Relaxed structures from a DFT study of interstitial He at the antiphase boundary on (110) in GaSb (F-43m)

They can include metastable forms, forms that only their symmetry keeps from distorting, and reference structures, such as a clean host or a free molecule. Many lattices were held, and may come from another functional. Learned potentials proposed many of the starting structures, and made any amorphous part.

A periodic cell with the fault and a point defect at one site (64 Ga, 1 He and 64 Sb atoms), relaxed in r2SCAN:
129
Lattice="8.673 -6.1327 0 8.673 6.1327 0 0 0 34.7238" pbc="T T T"
Ga 6.54 -3.048 1.07
Ga 10.843 -3.024 1.069
Sb 4.383 -1.52 1.068
Sb 8.681 -1.485 1.067
Sb 13.004 -1.485 1.068
He 2.163 0.045 1.07
Ga 6.472 3.084 1.07
Ga 10.843 3.112 1.068
Sb 8.627 4.612 1.067
Ga 8.68 -6.094 3.24
Sb 6.513 -4.562 3.249
Ga 4.333 0.039 3.241
Ga 8.676 0.047 3.237
Ga 13.011 0.047 3.238
Sb 6.501 1.57 3.249
Sb 10.844 1.58 3.239
Sb 10.843 -4.521 3.288
Ga 6.507 -2.992 5.394
Ga 10.843 -2.965 5.428
Sb 4.338 -1.467 5.422
Sb 8.668 -1.454 5.424
Sb 13.018 -1.455 5.424
Ga 6.507 3.14 5.394
Ga 10.843 3.139 5.393
Sb 8.675 4.666 5.422
Sb 2.17 1.506 7.51
Sb 6.504 1.507 7.504
Sb 10.842 1.505 7.5
Sb 15.182 1.507 7.503
Ga 4.338 -0.049 7.684
Ga 8.671 -0.043 7.688
Ga 13.014 -0.043 7.688
Ga 8.674 6.084 7.684
Ga 4.337 -1.471 9.656
Ga 8.674 -1.469 9.656
Ga 13.011 -1.469 9.656
Ga 8.675 4.662 9.655
Sb 6.507 -3.023 9.84
Sb 10.842 -3.023 9.844
Sb 6.505 3.11 9.84
Sb 10.842 3.107 9.838
Sb 4.336 -0.06 11.921
Sb 8.673 -0.059 11.922
Sb 13.01 -0.06 11.922
Ga 2.168 1.468 11.944
Ga 6.504 1.467 11.942
Ga 10.842 1.468 11.942
Ga 15.178 1.468 11.942
Sb 8.674 6.073 11.921
Sb 6.505 -3.108 14.095
Sb 10.841 -3.108 14.096
Ga 4.336 -1.575 14.098
Ga 8.673 -1.575 14.098
Ga 13.009 -1.575 14.098
Sb 6.504 3.024 14.095
Sb 10.841 3.025 14.094
Ga 8.672 4.558 14.098
Sb 4.334 -0.045 16.266
Sb 8.671 -0.045 16.266
Sb 13.007 -0.045 16.266
Ga 2.166 1.487 16.261
Ga 6.502 1.487 16.261
Ga 10.839 1.488 16.26
Ga 15.176 1.488 16.261
Sb 8.671 6.087 16.266
Sb 6.502 -3.113 18.428
Sb 10.838 -3.113 18.428
Ga 4.333 -1.58 18.431
Ga 8.67 -1.58 18.431
Ga 13.006 -1.581 18.431
Sb 6.501 3.019 18.428
Sb 10.838 3.019 18.428
Ga 8.67 4.552 18.431
Sb 4.333 -0.047 20.599
Sb 8.67 -0.047 20.599
Sb 13.006 -0.047 20.599
Ga 2.165 1.486 20.594
Ga 6.501 1.486 20.595
Ga 10.838 1.487 20.596
Ga 15.175 1.486 20.595
Sb 8.67 6.085 20.599
Ga 4.335 -1.608 22.749
Ga 8.67 -1.608 22.749
Ga 13.007 -1.608 22.749
Ga 8.671 4.525 22.749
Sb 6.503 -3.135 22.773
Sb 10.839 -3.135 22.771
Sb 6.502 2.998 22.773
Sb 10.839 2.998 22.774
Sb 8.672 -6.102 24.854
Sb 4.335 0.031 24.853
Sb 8.672 0.032 24.853
Sb 13.008 0.031 24.853
Ga 6.504 -4.55 25.036
Ga 10.84 -4.55 25.034
Ga 6.503 1.583 25.037
Ga 10.84 1.583 25.037
Ga 6.506 -3.124 27.005
Ga 10.841 -3.124 27
Ga 6.502 3.009 27.005
Ga 10.841 3.007 27.007
Sb 4.336 -1.572 27.19
Sb 8.673 -1.57 27.19
Sb 13.009 -1.57 27.19
Sb 8.673 4.56 27.19
Ga 8.673 -6.067 29.296
Sb 6.509 -4.533 29.27
Sb 10.841 -4.538 29.262
Ga 4.337 0.066 29.296
Ga 8.669 0.074 29.292
Ga 13.013 0.074 29.292
Sb 6.501 1.599 29.271
Sb 10.841 1.596 29.273
Ga 10.842 -2.999 31.418
Sb 4.336 -1.493 31.448
Sb 8.667 -1.482 31.444
Sb 13.017 -1.481 31.444
Sb 8.675 4.64 31.448
Ga 6.505 -3.025 31.452
Ga 6.506 3.108 31.452
Ga 10.841 3.104 31.454
Ga 8.679 -6.094 33.618
Sb 6.511 -4.564 33.617
Sb 10.843 -4.522 33.576
Ga 4.333 0.038 33.618
Ga 8.674 0.044 33.62
Ga 13.01 0.044 33.62
Sb 6.5 1.569 33.617
Sb 10.842 1.576 33.625
